Relaxed structures: Fm-3m YB12(110) on R-3c Cr2O3(01-12)

2 cells of YB12(110) on 3 of Cr2O3(01-12), with [1-10] along [01-1-1]; the film is strained by +1.3% and −1.0% in the plane and +0.2% along its normal. The learned potential PET-MAD placed the film on the substrate, for up to three pairs of terminations. DFT then relaxed up to 6 Å on each side of the interface, with the rest of the substrate held and the rest of the film rigid, and the same atoms of each slab alone.

The interface (96 B, 60 Cr, 90 O and 8 Y atoms), relaxed in r2SCAN+rVV10:
254
Lattice="0 5.364 0 -14.8291 0 0 0 0 40.96" pbc="T T F"
O -13.098 1.158 6.61
O -8.155 1.158 6.61
O -3.212 1.158 6.61
O -14.084 3.84 6.61
O -9.141 3.84 6.61
O -4.198 3.84 6.61
Cr -14.672 0.255 7.028
Cr -9.729 0.255 7.028
Cr -4.786 0.255 7.028
Cr -12.511 2.937 7.029
Cr -7.567 2.937 7.029
Cr -2.624 2.937 7.029
O -10.845 1.758 7.586
O -5.902 1.758 7.586
O -0.959 1.758 7.586
O -11.395 4.441 7.585
O -6.452 4.441 7.585
O -1.509 4.441 7.585
Cr -12.323 0.574 8.4
Cr -7.38 0.574 8.4
Cr -2.437 0.574 8.4
Cr -9.918 3.255 8.399
Cr -4.975 3.255 8.399
Cr -0.032 3.255 8.399
O -13.127 2.498 8.841
O -8.184 2.498 8.841
O -3.241 2.498 8.841
O -14.056 5.18 8.841
O -9.113 5.18 8.841
O -4.17 5.18 8.841
O -11.594 0.728 10.18
O -6.651 0.728 10.18
O -1.708 0.728 10.18
O -10.648 3.41 10.179
O -5.705 3.41 10.179
O -0.762 3.41 10.179
Cr -12.359 2.636 10.575
Cr -7.416 2.636 10.575
Cr -2.473 2.636 10.575
Cr -14.827 5.317 10.573
Cr -9.884 5.317 10.573
Cr -4.941 5.317 10.573
O -13.878 1.416 11.332
O -8.935 1.416 11.332
O -3.992 1.416 11.332
O -13.309 4.098 11.332
O -8.366 4.098 11.332
O -3.422 4.098 11.332
Cr -12.358 0.296 12.036
Cr -7.415 0.296 12.036
Cr -2.471 0.296 12.036
Cr -9.886 2.978 12.036
Cr -4.943 2.978 12.036
Cr 0 2.978 12.036
O -11.597 2.116 12.447
O -6.654 2.116 12.447
O -1.711 2.116 12.447
O -10.646 4.798 12.447
O -5.703 4.798 12.447
O -0.76 4.798 12.447
O -13.118 0.311 13.842
O -8.175 0.311 13.842
O -3.232 0.311 13.842
O -14.069 2.993 13.842
O -9.126 2.993 13.842
O -4.183 2.993 13.842
Cr -12.358 2.131 14.253
Cr -7.415 2.131 14.253
Cr -2.471 2.131 14.253
Cr -9.886 4.813 14.253
Cr -4.943 4.813 14.253
Cr 0 4.813 14.253
O -10.837 1.011 14.957
O -5.894 1.011 14.957
O -0.951 1.011 14.957
O -11.407 3.693 14.957
O -6.463 3.693 14.957
O -1.52 3.693 14.957
Cr -9.886 2.573 15.66
Cr -4.943 2.573 15.66
Cr 0 2.573 15.66
Cr -12.358 5.255 15.66
Cr -7.415 5.255 15.66
Cr -2.471 5.255 15.66
O -13.118 1.712 16.072
O -8.175 1.712 16.072
O -3.232 1.712 16.072
O -14.069 4.394 16.072
O -9.126 4.394 16.072
O -4.183 4.394 16.072
O -10.646 2.588 17.466
O -5.703 2.588 17.466
O -0.76 2.588 17.466
O -11.597 5.27 17.466
O -6.654 5.27 17.466
O -1.711 5.27 17.466
Cr -12.358 1.727 17.878
Cr -7.415 1.727 17.878
Cr -2.471 1.727 17.878
Cr -9.886 4.409 17.878
Cr -4.943 4.409 17.878
Cr 0 4.409 17.878
O -13.876 0.604 18.578
O -8.929 0.602 18.573
O -3.986 0.606 18.59
O -13.308 3.293 18.57
O -8.359 3.295 18.56
O -3.417 3.301 18.58
Cr -14.82 2.171 19.282
Cr -9.872 2.167 19.255
Cr -4.924 2.18 19.278
Cr -12.364 4.853 19.281
Cr -7.416 4.853 19.275
Cr -2.468 4.864 19.316
O -11.587 1.301 19.673
O -6.643 1.299 19.701
O -1.71 1.312 19.712
O -10.646 3.983 19.669
O -5.709 3.997 19.67
O -0.754 3.983 19.732
O -14.04 2.178 21.045
O -9.065 2.18 21.005
O -4.149 2.253 21.063
O -13.111 4.866 21.107
O -8.163 4.855 21.102
O -3.254 4.919 21.142
Cr -9.866 3.946 21.434
Cr -12.345 1.322 21.462
Cr -7.412 1.304 21.482
Cr -2.459 1.365 21.53
Cr -14.801 3.938 21.525
Cr -4.976 4.05 21.457
O -10.788 0.156 22.12
O -11.371 2.86 22.115
O -6.51 2.887 22.135
O -0.983 0.134 22.202
O -5.924 0.213 22.23
O -1.486 2.879 22.3
Cr -9.907 1.692 22.864
Cr -5.012 1.848 22.89
Cr -12.21 4.441 22.875
Cr -7.411 4.409 22.918
Cr -14.819 1.587 22.999
Cr -2.483 4.455 23
O -13.825 3.402 23.324
O -9.24 3.518 23.325
O -4.409 3.744 23.328
O -8.161 0.826 23.395
O -12.948 0.956 23.35
O -3.237 1.077 23.405
B -9.956 3.509 24.619
B -5.287 3.586 24.56
B -12.523 1.514 24.694
B -13.336 3.486 24.674
B -7.932 0.6 24.823
B -3.044 1.71 24.761
B -0.433 0.627 24.901
B -10.667 1.765 24.876
B -5.239 1.904 25.046
B -2.615 3.399 25.088
B -11.717 3.031 25.328
B -6.722 4.552 25.322
B -1.435 4.572 25.428
B -14.316 4.537 25.554
B -9.046 4.587 25.576
B -6.469 0.939 25.709
B -9.345 0.983 25.731
B -4.107 2.9 25.737
B -13.832 0.901 25.78
B -1.854 0.952 25.767
B -7.886 1.862 26.269
B -7.851 3.607 26.345
B -0.438 1.81 26.386
B -0.501 3.553 26.481
Y -11.57 0.065 26.609
Y -4.143 0.113 26.611
B -11.609 2.897 27.247
B -6.622 4.605 27.255
B -9.089 1.038 27.45
B -6.68 1.039 27.448
B -4.15 2.794 27.427
B -14.078 4.592 27.369
B -9.059 4.567 27.368
B -1.69 4.586 27.403
B -14.014 1.022 27.484
B -1.721 1.006 27.478
B -12.785 1.916 28.246
B -10.358 1.91 28.23
B -12.868 3.715 28.235
B -10.307 3.702 28.206
B -5.436 3.728 28.204
B -7.871 0.108 28.308
B -0.446 0.145 28.331
B -5.469 1.933 28.292
B -2.903 1.911 28.301
B -2.889 3.716 28.278
B -11.573 0.966 29.14
B -4.183 0.99 29.119
B -11.579 4.589 29.144
B -4.181 4.602 29.143
Y -7.877 2.775 29.161
Y -0.46 2.768 29.167
B -7.877 0.142 30.034
B -0.463 0.142 30.034
B -12.874 3.687 30.043
B -10.297 3.688 30.045
B -5.459 3.687 30.043
B -2.883 3.688 30.045
B -12.797 1.894 30.069
B -10.373 1.894 30.067
B -5.382 1.894 30.069
B -2.958 1.894 30.067
B -13.982 0.984 30.899
B -9.186 0.984 30.894
B -6.567 0.984 30.899
B -1.772 0.984 30.894
B -14.068 4.543 30.922
B -9.102 4.544 30.923
B -6.653 4.543 30.922
B -1.688 4.544 30.923
B -11.586 2.9 30.963
B -4.171 2.9 30.963
Y -11.584 0.108 31.681
Y -4.169 0.108 31.681
B -7.879 1.801 31.826
B -0.464 1.801 31.826
B -7.877 3.55 31.78
B -0.463 3.55 31.78
B -13.911 0.948 32.68
B -9.258 0.945 32.676
B -6.496 0.948 32.68
B -1.843 0.945 32.676
B -11.584 3.065 32.697
B -4.169 3.065 32.697
B -14.222 4.488 32.79
B -8.948 4.487 32.79
B -6.808 4.488 32.79
B -1.533 4.487 32.79
B -7.878 0.357 33.455
B -0.463 0.357 33.455
B -12.681 1.897 33.57
B -10.489 1.894 33.564
B -5.266 1.897 33.57
B -3.075 1.894 33.564
B -12.975 3.603 33.632
B -10.194 3.598 33.639
B -5.561 3.603 33.632
B -2.78 3.598 33.639
B -11.585 4.436 34.126
B -4.17 4.436 34.126
B -11.593 0.739 34.199
B -4.178 0.739 34.199
Y -7.881 2.678 34.297
Y -0.466 2.678 34.297

The strained slab of Fm-3m YB12(110) alone (96 B and 8 Y atoms), relaxed in r2SCAN+rVV10:
104
Lattice="0 5.364 0 -14.8291 0 0 0 0 23.04" pbc="T T F"
B -12.419 2.103 6.761
B -10.669 2.103 6.761
B -5.005 2.103 6.761
B -3.255 2.103 6.761
B -12.952 3.656 6.891
B -10.136 3.656 6.891
B -5.538 3.656 6.89
B -2.721 3.656 6.892
B -7.837 0.669 7.034
B -0.422 0.669 7.034
B -14.069 4.76 7.402
B -9.019 4.76 7.404
B -6.655 4.76 7.403
B -1.605 4.76 7.403
B -13.759 1.219 7.484
B -9.329 1.219 7.482
B -6.345 1.219 7.484
B -1.914 1.219 7.482
B -11.544 3.262 7.764
B -4.13 3.262 7.764
B -7.837 2.038 8.134
B -0.422 2.038 8.134
B -7.837 3.76 8.228
B -0.422 3.76 8.228
Y -11.545 0.282 8.407
Y -4.13 0.282 8.407
B -13.957 1.16 9.287
B -9.132 1.159 9.287
B -6.542 1.16 9.287
B -1.717 1.159 9.287
B -14.181 4.681 9.336
B -8.907 4.681 9.337
B -6.766 4.681 9.336
B -1.493 4.681 9.337
B -11.544 3.229 9.449
B -4.13 3.229 9.449
B -7.837 0.407 10.211
B -0.422 0.407 10.211
B -12.757 2.06 10.174
B -10.332 2.06 10.173
B -5.342 2.06 10.174
B -2.918 2.06 10.173
B -12.955 3.838 10.239
B -10.133 3.838 10.24
B -5.54 3.838 10.239
B -2.719 3.838 10.24
B -11.545 1.11 11.017
B -4.13 1.11 11.017
B -11.544 4.681 10.956
B -4.13 4.681 10.956
Y -7.837 2.905 11.121
Y -0.422 2.905 11.121
B -7.837 0.3 11.976
B -0.422 0.3 11.976
B -12.756 2.053 12.012
B -10.332 2.053 12.009
B -5.341 2.053 12.012
B -2.918 2.053 12.009
B -12.833 3.846 11.986
B -10.257 3.846 11.988
B -5.418 3.846 11.986
B -2.842 3.846 11.988
B -13.941 1.142 12.841
B -9.145 1.142 12.836
B -6.526 1.142 12.841
B -1.731 1.142 12.836
B -11.545 3.059 12.905
B -4.131 3.059 12.905
B -14.027 4.702 12.864
B -9.062 4.702 12.866
B -6.612 4.702 12.864
B -1.647 4.702 12.866
Y -11.543 0.267 13.624
Y -4.128 0.267 13.624
B -7.836 3.709 13.722
B -0.422 3.709 13.722
B -7.838 1.959 13.768
B -0.424 1.959 13.768
B -13.87 1.106 14.622
B -9.217 1.104 14.619
B -6.456 1.106 14.622
B -1.803 1.104 14.619
B -11.543 3.224 14.64
B -4.129 3.224 14.64
B -14.182 4.647 14.732
B -8.907 4.646 14.733
B -6.767 4.647 14.732
B -1.492 4.646 14.733
B -7.837 0.516 15.397
B -0.423 0.516 15.397
B -12.64 2.055 15.513
B -10.449 2.052 15.507
B -5.226 2.055 15.513
B -3.034 2.052 15.507
B -12.934 3.761 15.574
B -10.154 3.756 15.582
B -5.52 3.761 15.574
B -2.739 3.756 15.582
B -11.552 0.897 16.142
B -4.138 0.897 16.142
B -11.544 4.594 16.069
B -4.129 4.594 16.069
Y -7.84 2.836 16.239
Y -0.426 2.836 16.239

The interface (96 B, 60 Cr, 90 O and 8 Y atoms), relaxed in r2SCAN+rVV10:
254
Lattice="0 5.364 0 -14.8291 0 0 0 0 40.96" pbc="T T F"
O -13.098 1.158 6.584
O -8.155 1.158 6.584
O -3.212 1.158 6.584
O -14.084 3.84 6.584
O -9.141 3.84 6.584
O -4.198 3.84 6.584
Cr -14.672 0.255 7.002
Cr -9.729 0.255 7.002
Cr -4.786 0.255 7.002
Cr -12.511 2.937 7.003
Cr -7.567 2.937 7.003
Cr -2.624 2.937 7.003
O -10.845 1.758 7.56
O -5.902 1.758 7.56
O -0.959 1.758 7.56
O -11.395 4.441 7.56
O -6.452 4.441 7.56
O -1.509 4.441 7.56
Cr -12.323 0.574 8.374
Cr -7.38 0.574 8.374
Cr -2.437 0.574 8.374
Cr -9.918 3.255 8.373
Cr -4.975 3.255 8.373
Cr -0.032 3.255 8.373
O -13.127 2.498 8.816
O -8.184 2.498 8.816
O -3.241 2.498 8.816
O -14.056 5.18 8.815
O -9.113 5.18 8.815
O -4.17 5.18 8.815
O -11.594 0.728 10.154
O -6.651 0.728 10.154
O -1.708 0.728 10.154
O -10.648 3.41 10.153
O -5.705 3.41 10.153
O -0.762 3.41 10.153
Cr -12.359 2.636 10.549
Cr -7.416 2.636 10.549
Cr -2.473 2.636 10.549
Cr -14.827 5.317 10.548
Cr -9.884 5.317 10.548
Cr -4.941 5.317 10.548
O -13.878 1.416 11.306
O -8.935 1.416 11.306
O -3.992 1.416 11.306
O -13.309 4.098 11.306
O -8.366 4.098 11.306
O -3.422 4.098 11.306
Cr -12.358 0.296 12.01
Cr -7.415 0.296 12.01
Cr -2.471 0.296 12.01
Cr -9.886 2.978 12.01
Cr -4.943 2.978 12.01
Cr 0 2.978 12.01
O -11.597 2.116 12.421
O -6.654 2.116 12.421
O -1.711 2.116 12.421
O -10.646 4.798 12.421
O -5.703 4.798 12.421
O -0.76 4.798 12.421
O -13.118 0.311 13.816
O -8.175 0.311 13.816
O -3.232 0.311 13.816
O -14.069 2.993 13.816
O -9.126 2.993 13.816
O -4.183 2.993 13.816
Cr -12.358 2.131 14.227
Cr -7.415 2.131 14.227
Cr -2.471 2.131 14.227
Cr -9.886 4.813 14.227
Cr -4.943 4.813 14.227
Cr 0 4.813 14.227
O -10.837 1.011 14.931
O -5.894 1.011 14.931
O -0.951 1.011 14.931
O -11.407 3.693 14.931
O -6.463 3.693 14.931
O -1.52 3.693 14.931
Cr -9.886 2.573 15.635
Cr -4.943 2.573 15.635
Cr 0 2.573 15.635
Cr -12.358 5.255 15.635
Cr -7.415 5.255 15.635
Cr -2.471 5.255 15.635
O -13.118 1.712 16.046
O -8.175 1.712 16.046
O -3.232 1.712 16.046
O -14.069 4.394 16.046
O -9.126 4.394 16.046
O -4.183 4.394 16.046
O -10.646 2.588 17.441
O -5.703 2.588 17.441
O -0.76 2.588 17.441
O -11.597 5.27 17.441
O -6.654 5.27 17.441
O -1.711 5.27 17.441
Cr -12.358 1.727 17.852
Cr -7.415 1.727 17.852
Cr -2.471 1.727 17.852
Cr -9.886 4.409 17.852
Cr -4.943 4.409 17.852
Cr 0 4.409 17.852
O -3.997 0.612 18.534
O -8.364 3.293 18.541
O -13.88 0.613 18.55
O -8.933 0.606 18.552
O -13.309 3.294 18.552
O -3.43 3.28 18.552
Cr -9.876 2.18 19.242
Cr -0.015 2.173 19.241
Cr -7.402 4.846 19.243
Cr -4.937 2.159 19.271
Cr -2.502 4.848 19.261
Cr -12.366 4.862 19.252
O -11.575 1.307 19.668
O -6.657 1.301 19.656
O -1.702 1.285 19.679
O -10.662 3.999 19.659
O -5.692 3.971 19.684
O -0.774 3.993 19.687
O -14.032 2.245 21.01
O -9.15 2.212 21.033
O -8.163 4.837 21.021
O -3.299 4.826 20.989
O -4.206 2.14 21.106
O -13.115 4.936 21.075
Cr -7.479 1.284 21.444
Cr -9.863 4.034 21.445
Cr -2.518 1.151 21.486
Cr -12.3 1.393 21.458
Cr -4.932 3.952 21.465
Cr -0.06 4.08 21.484
O -5.916 0.119 22.103
O -6.519 2.818 22.141
O -1.515 2.828 22.24
O -11.39 2.955 22.228
O -0.926 0.224 22.341
O -10.781 0.261 22.341
Cr -14.786 1.817 22.736
Cr -5.099 1.606 22.91
Cr -7.353 4.412 22.881
Cr -12.323 4.523 22.879
Cr -9.812 1.93 22.989
O -8.242 0.842 23.202
O -13.091 0.969 23.215
O -3.277 0.98 23.244
O -14 3.617 23.221
O -9.074 3.663 23.199
Cr -2.719 2.815 23.734
O -4.673 3.446 23.715
B -13.121 1.588 24.524
B -13.442 3.257 24.519
B -5.765 3.173 24.657
Y -1.801 5.334 24.699
Y -9.599 5.128 24.766
B -5.723 1.456 25.055
B -7.006 4.218 25.4
B -7.103 0.587 25.485
B -4.3 0.747 25.535
B -9.622 2.301 25.567
B -1.81 2.587 25.611
B -12.19 4.245 25.556
B -12.216 0.712 25.737
B -14.148 0.692 25.757
B -14.14 4.279 25.785
B -4.226 4.495 25.833
B -5.708 5.24 26.348
B -8.253 1.537 26.352
B -3.125 1.639 26.422
B -10.837 3.346 26.397
B -8.23 3.329 26.362
B -10.907 1.592 26.519
B -0.608 1.622 26.521
B -3.161 3.405 26.461
B -0.59 3.399 26.535
B -13.117 5.128 26.784
B -9.529 0.685 27.24
B -9.513 4.28 27.24
B -1.911 0.707 27.326
Y -5.71 2.555 27.327
B -1.911 4.341 27.311
Y -13.136 2.495 27.5
B -8.241 1.585 28.191
B -3.202 1.613 28.234
B -10.695 3.389 28.245
B -8.22 3.422 28.196
B -5.729 5.251 28.164
B -10.656 1.569 28.309
B -0.759 1.617 28.316
B -3.203 3.436 28.28
B -0.752 3.427 28.326
B -13.112 5.166 28.407
B -7.012 0.738 29.08
B -4.443 0.747 29.074
B -6.971 4.285 29.07
B -4.467 4.296 29.098
B -14.405 0.734 29.159
B -11.823 0.709 29.182
B -9.423 2.523 29.171
B -2.005 2.532 29.207
B -14.413 4.29 29.205
B -11.839 4.257 29.178
B -13.126 1.619 30.046
B -5.711 1.619 30.046
B -13.13 3.347 30.044
B -5.715 3.347 30.044
Y -9.422 5.165 30.046
Y -2.007 5.165 30.046
B -14.458 0.707 30.893
B -11.799 0.708 30.895
B -7.044 0.707 30.893
B -4.384 0.708 30.895
B -9.422 2.57 30.931
B -2.007 2.57 30.931
B -14.342 4.27 30.943
B -11.915 4.271 30.939
B -6.927 4.27 30.943
B -4.5 4.271 30.939
B -13.129 5.335 31.719
B -5.715 5.335 31.719
B -10.597 1.557 31.794
B -8.244 1.557 31.792
B -3.183 1.557 31.794
B -0.829 1.557 31.792
B -10.74 3.361 31.818
B -8.099 3.358 31.821
B -3.326 3.361 31.818
B -0.684 3.358 31.821
Y -13.127 2.483 32.623
Y -5.713 2.483 32.623
B -9.42 0.563 32.731
B -2.005 0.563 32.731
B -9.421 4.195 32.853
B -2.007 4.195 32.853
B -13.129 0.085 33.435
B -5.715 0.085 33.435
B -10.891 3.411 33.637
B -7.947 3.417 33.645
B -3.477 3.411 33.637
B -0.533 3.417 33.645
B -10.444 1.552 33.741
B -8.402 1.552 33.742
B -3.029 1.552 33.741
B -0.987 1.552 33.742
B -14.654 0.44 34.159
B -11.608 0.444 34.171
B -7.239 0.44 34.159
B -4.194 0.444 34.171
B -9.419 2.936 34.185
B -2.005 2.936 34.185
B -13.994 4.268 34.342
B -12.256 4.269 34.343
B -6.58 4.268 34.342
B -4.841 4.269 34.343

The strained slab of Fm-3m YB12(110) alone (96 B and 8 Y atoms), relaxed in r2SCAN+rVV10:
104
Lattice="0 5.364 0 -14.8291 0 0 0 0 23.04" pbc="T T F"
Y -9.38 5.3 6.67
Y -1.965 5.299 6.671
B -13.102 3.285 6.942
B -5.691 3.285 6.942
B -13.084 1.662 6.986
B -5.669 1.662 6.986
B -14.482 0.82 7.405
B -11.692 0.817 7.402
B -7.067 0.821 7.405
B -4.277 0.817 7.401
B -9.379 3.017 7.514
B -1.964 3.017 7.514
B -14.105 4.523 7.567
B -12.068 4.52 7.577
B -6.691 4.524 7.565
B -4.654 4.52 7.578
B -10.411 1.752 8.223
B -8.348 1.753 8.223
B -2.996 1.752 8.223
B -0.933 1.753 8.223
B -13.086 0.342 8.394
B -5.672 0.342 8.394
B -10.772 3.544 8.397
B -7.986 3.542 8.396
B -3.358 3.544 8.397
B -0.571 3.542 8.396
B -9.379 4.434 9.153
B -1.964 4.434 9.152
B -9.379 0.809 9.258
B -1.964 0.809 9.258
Y -13.085 2.721 9.429
Y -5.67 2.721 9.429
B -13.086 0.178 10.136
B -5.672 0.178 10.136
B -10.582 1.811 10.127
B -8.175 1.811 10.128
B -3.168 1.811 10.127
B -0.76 1.811 10.128
B -10.674 3.625 10.166
B -8.082 3.626 10.164
B -3.259 3.625 10.166
B -0.668 3.626 10.164
B -14.393 0.97 11.022
B -11.778 0.969 11.022
B -6.979 0.97 11.022
B -4.364 0.969 11.022
B -14.307 4.527 11.023
B -11.866 4.526 11.023
B -6.892 4.527 11.023
B -4.451 4.526 11.023
B -9.378 2.806 11.072
B -1.964 2.806 11.072
Y -9.379 0.031 11.942
Y -1.965 0.031 11.942
B -13.083 1.849 11.942
B -5.669 1.849 11.942
B -13.087 3.577 11.94
B -5.673 3.577 11.94
B -14.416 0.937 12.789
B -11.756 0.938 12.791
B -7.001 0.937 12.789
B -4.342 0.938 12.791
B -9.379 2.8 12.827
B -1.965 2.8 12.827
B -14.299 4.5 12.839
B -11.872 4.501 12.835
B -6.885 4.5 12.839
B -4.458 4.501 12.835
B -13.087 0.201 13.615
B -5.672 0.201 13.615
B -10.555 1.787 13.69
B -8.201 1.787 13.687
B -3.14 1.787 13.69
B -0.787 1.787 13.687
B -10.698 3.591 13.714
B -8.056 3.588 13.717
B -3.283 3.591 13.714
B -0.642 3.588 13.717
Y -13.085 2.713 14.519
Y -5.671 2.713 14.519
B -9.377 0.793 14.627
B -1.963 0.793 14.627
B -9.379 4.426 14.749
B -1.964 4.426 14.749
B -13.087 0.315 15.331
B -5.672 0.315 15.331
B -10.849 3.641 15.533
B -7.905 3.647 15.541
B -3.434 3.641 15.533
B -0.49 3.647 15.541
B -10.401 1.782 15.637
B -8.359 1.782 15.638
B -2.987 1.782 15.637
B -0.945 1.782 15.638
B -14.611 0.67 16.055
B -11.566 0.674 16.067
B -7.197 0.67 16.055
B -4.151 0.674 16.067
B -9.377 3.166 16.081
B -1.962 3.166 16.081
B -13.952 4.498 16.238
B -12.213 4.5 16.239
B -6.537 4.498 16.238
B -4.799 4.5 16.239

The interface (96 B, 60 Cr, 90 O and 8 Y atoms), relaxed in r2SCAN+rVV10:
254
Lattice="0 5.364 0 -14.8291 0 0 0 0 43.2" pbc="T T F"
O -13.098 1.158 7.14
O -8.155 1.158 7.14
O -3.212 1.158 7.14
O -14.084 3.84 7.14
O -9.141 3.84 7.14
O -4.198 3.84 7.14
Cr -14.672 0.255 7.558
Cr -9.729 0.255 7.558
Cr -4.786 0.255 7.558
Cr -12.511 2.937 7.559
Cr -7.567 2.937 7.559
Cr -2.624 2.937 7.559
O -10.845 1.758 8.116
O -5.902 1.758 8.116
O -0.959 1.758 8.116
O -11.395 4.441 8.116
O -6.452 4.441 8.116
O -1.509 4.441 8.116
Cr -12.323 0.574 8.93
Cr -7.38 0.574 8.93
Cr -2.437 0.574 8.93
Cr -9.918 3.255 8.929
Cr -4.975 3.255 8.929
Cr -0.032 3.255 8.929
O -13.127 2.498 9.371
O -8.184 2.498 9.371
O -3.241 2.498 9.371
O -14.056 5.18 9.371
O -9.113 5.18 9.371
O -4.17 5.18 9.371
O -11.594 0.728 10.71
O -6.651 0.728 10.71
O -1.708 0.728 10.71
O -10.648 3.41 10.709
O -5.705 3.41 10.709
O -0.762 3.41 10.709
Cr -12.359 2.636 11.105
Cr -7.416 2.636 11.105
Cr -2.473 2.636 11.105
Cr -14.827 5.317 11.104
Cr -9.884 5.317 11.104
Cr -4.941 5.317 11.104
O -13.878 1.416 11.862
O -8.935 1.416 11.862
O -3.992 1.416 11.862
O -13.309 4.098 11.862
O -8.366 4.098 11.862
O -3.422 4.098 11.862
Cr -12.358 0.296 12.566
Cr -7.415 0.296 12.566
Cr -2.471 0.296 12.566
Cr -9.886 2.978 12.566
Cr -4.943 2.978 12.566
Cr 0 2.978 12.566
O -11.597 2.116 12.977
O -6.654 2.116 12.977
O -1.711 2.116 12.977
O -10.646 4.798 12.977
O -5.703 4.798 12.977
O -0.76 4.798 12.977
O -13.118 0.311 14.372
O -8.175 0.311 14.372
O -3.232 0.311 14.372
O -14.069 2.993 14.372
O -9.126 2.993 14.372
O -4.183 2.993 14.372
Cr -12.358 2.131 14.783
Cr -7.415 2.131 14.783
Cr -2.471 2.131 14.783
Cr -9.886 4.813 14.783
Cr -4.943 4.813 14.783
Cr 0 4.813 14.783
O -10.837 1.011 15.487
O -5.894 1.011 15.487
O -0.951 1.011 15.487
O -11.407 3.693 15.487
O -6.463 3.693 15.487
O -1.52 3.693 15.487
Cr -9.886 2.573 16.191
Cr -4.943 2.573 16.191
Cr 0 2.573 16.191
Cr -12.358 5.255 16.191
Cr -7.415 5.255 16.191
Cr -2.471 5.255 16.191
O -13.118 1.712 16.602
O -8.175 1.712 16.602
O -3.232 1.712 16.602
O -14.069 4.394 16.602
O -9.126 4.394 16.602
O -4.183 4.394 16.602
O -10.646 2.588 17.997
O -5.703 2.588 17.997
O -0.76 2.588 17.997
O -11.597 5.27 17.997
O -6.654 5.27 17.997
O -1.711 5.27 17.997
Cr -12.358 1.727 18.408
Cr -7.415 1.727 18.408
Cr -2.471 1.727 18.408
Cr -9.886 4.409 18.408
Cr -4.943 4.409 18.408
Cr 0 4.409 18.408
O -13.871 0.602 19.108
O -8.938 0.606 19.112
O -3.995 0.615 19.098
O -13.304 3.287 19.103
O -8.366 3.292 19.112
O -3.426 3.289 19.101
Cr -14.816 2.171 19.799
Cr -9.878 2.17 19.824
Cr -4.958 2.173 19.802
Cr -12.339 4.838 19.804
Cr -7.431 4.86 19.83
Cr -2.474 4.851 19.784
O -11.588 1.292 20.228
O -6.663 1.309 20.235
O -1.694 1.314 20.203
O -5.722 3.998 20.207
O -0.772 3.981 20.209
O -10.635 3.974 20.26
O -9.143 2.143 21.628
O -14.046 2.166 21.602
O -4.201 2.252 21.587
O -13.113 4.829 21.586
O -3.221 4.914 21.563
O -8.182 4.836 21.662
Cr -12.324 1.251 22.017
Cr -2.478 1.373 21.952
Cr -14.821 4.002 22.019
Cr -4.965 4.08 21.977
Cr -7.453 1.319 22.081
Cr -9.87 3.908 22.103
O -10.862 0.101 22.742
O -0.93 0.245 22.712
O -5.909 0.233 22.784
O -11.405 2.777 22.782
O -6.49 2.94 22.752
O -1.524 2.892 22.775
Cr -14.789 1.804 23.398
Cr -5.035 1.852 23.414
Cr -12.414 4.292 23.401
Cr -2.378 4.531 23.416
Cr -9.88 1.606 23.542
Cr -7.473 4.479 23.508
O -3.304 0.978 23.7
O -8.179 0.86 23.84
O -14.11 3.548 23.759
O -4.13 3.737 23.755
O -13.13 0.788 23.859
O -9.118 3.471 23.98
B -3.734 0.809 25.06
B -4.05 4.213 25.087
B -12.642 0.722 25.198
B -11.286 4.918 25.381
B -10.775 1.02 25.705
B -5.01 1.726 25.684
B -12.256 3.714 25.695
B -2.792 5.053 25.832
B -12.216 2.118 26.123
B -5.074 3.366 26.079
Y -9.509 3.123 26.188
B -6.335 4.587 26.408
B -6.375 0.939 26.47
B -13.674 1.096 26.501
B -13.594 4.697 26.466
Y -2.413 2.706 26.637
B -5.005 2.053 27.405
B -10.138 0.579 27.489
B -7.391 1.867 27.495
B -14.746 1.954 27.511
B -12.323 3.584 27.473
B -7.387 3.718 27.516
B -14.75 3.836 27.458
B -2.587 5.292 27.519
B -5.259 3.818 27.702
B -12.666 1.84 27.766
B -8.67 1.061 28.303
B -3.798 1.13 28.314
B -11.162 4.546 28.3
B -8.759 4.624 28.292
B -1.193 4.634 28.336
B -1.249 1.061 28.36
B -6.288 2.757 28.533
B -13.674 2.937 28.535
B -3.982 4.732 28.473
B -11.447 0.905 28.572
B -10.03 1.887 29.041
B -9.971 3.64 29.128
B -2.566 3.783 29.08
B -2.544 2.017 29.158
Y -13.743 0.137 29.323
Y -6.329 0.165 29.291
B -3.79 1.074 30.128
B -11.194 4.619 30.128
B -8.797 4.595 30.141
B -8.805 1.069 30.153
B -1.38 1.107 30.184
B -6.282 2.805 30.197
B -13.69 2.881 30.203
B -3.758 4.601 30.23
B -1.366 4.621 30.159
B -11.17 1.076 30.26
B -7.544 3.745 31.019
B -0.129 3.745 31.019
B -9.997 0.159 31.107
B -2.583 0.159 31.107
B -12.416 1.953 31.055
B -7.563 1.966 31.06
B -5.001 1.953 31.055
B -0.148 1.966 31.06
B -12.411 3.732 31.074
B -4.996 3.732 31.074
B -13.694 4.672 31.839
B -6.279 4.672 31.839
B -13.694 1.031 31.85
B -6.279 1.031 31.85
Y -9.991 2.845 31.919
Y -2.577 2.845 31.919
B -9.978 0.13 32.832
B -2.563 0.13 32.832
B -7.447 1.907 32.85
B -0.033 1.907 32.85
B -7.45 3.737 32.793
B -0.035 3.737 32.793
B -12.518 1.955 32.856
B -5.104 1.955 32.856
B -12.553 3.805 32.891
B -5.139 3.805 32.891
B -8.65 4.626 33.594
B -1.236 4.626 33.594
B -8.655 0.986 33.707
B -1.24 0.986 33.707
B -11.303 1.058 33.696
B -3.889 1.058 33.696
B -11.354 4.723 33.735
B -3.939 4.723 33.735
B -13.697 2.844 33.797
B -6.283 2.844 33.797
B -10.03 3.83 34.334
B -2.615 3.83 34.334
B -10.04 2.022 34.393
B -2.626 2.022 34.393
Y -13.724 0.219 34.602
Y -6.31 0.219 34.602
B -8.885 4.897 35.342
B -1.47 4.897 35.342
B -9.065 1.155 35.532
B -1.65 1.155 35.532
B -13.993 2.874 35.458
B -6.578 2.874 35.458
B -7.772 3.839 35.864
B -0.358 3.839 35.864
B -7.914 2.181 35.99
B -0.5 2.181 35.99
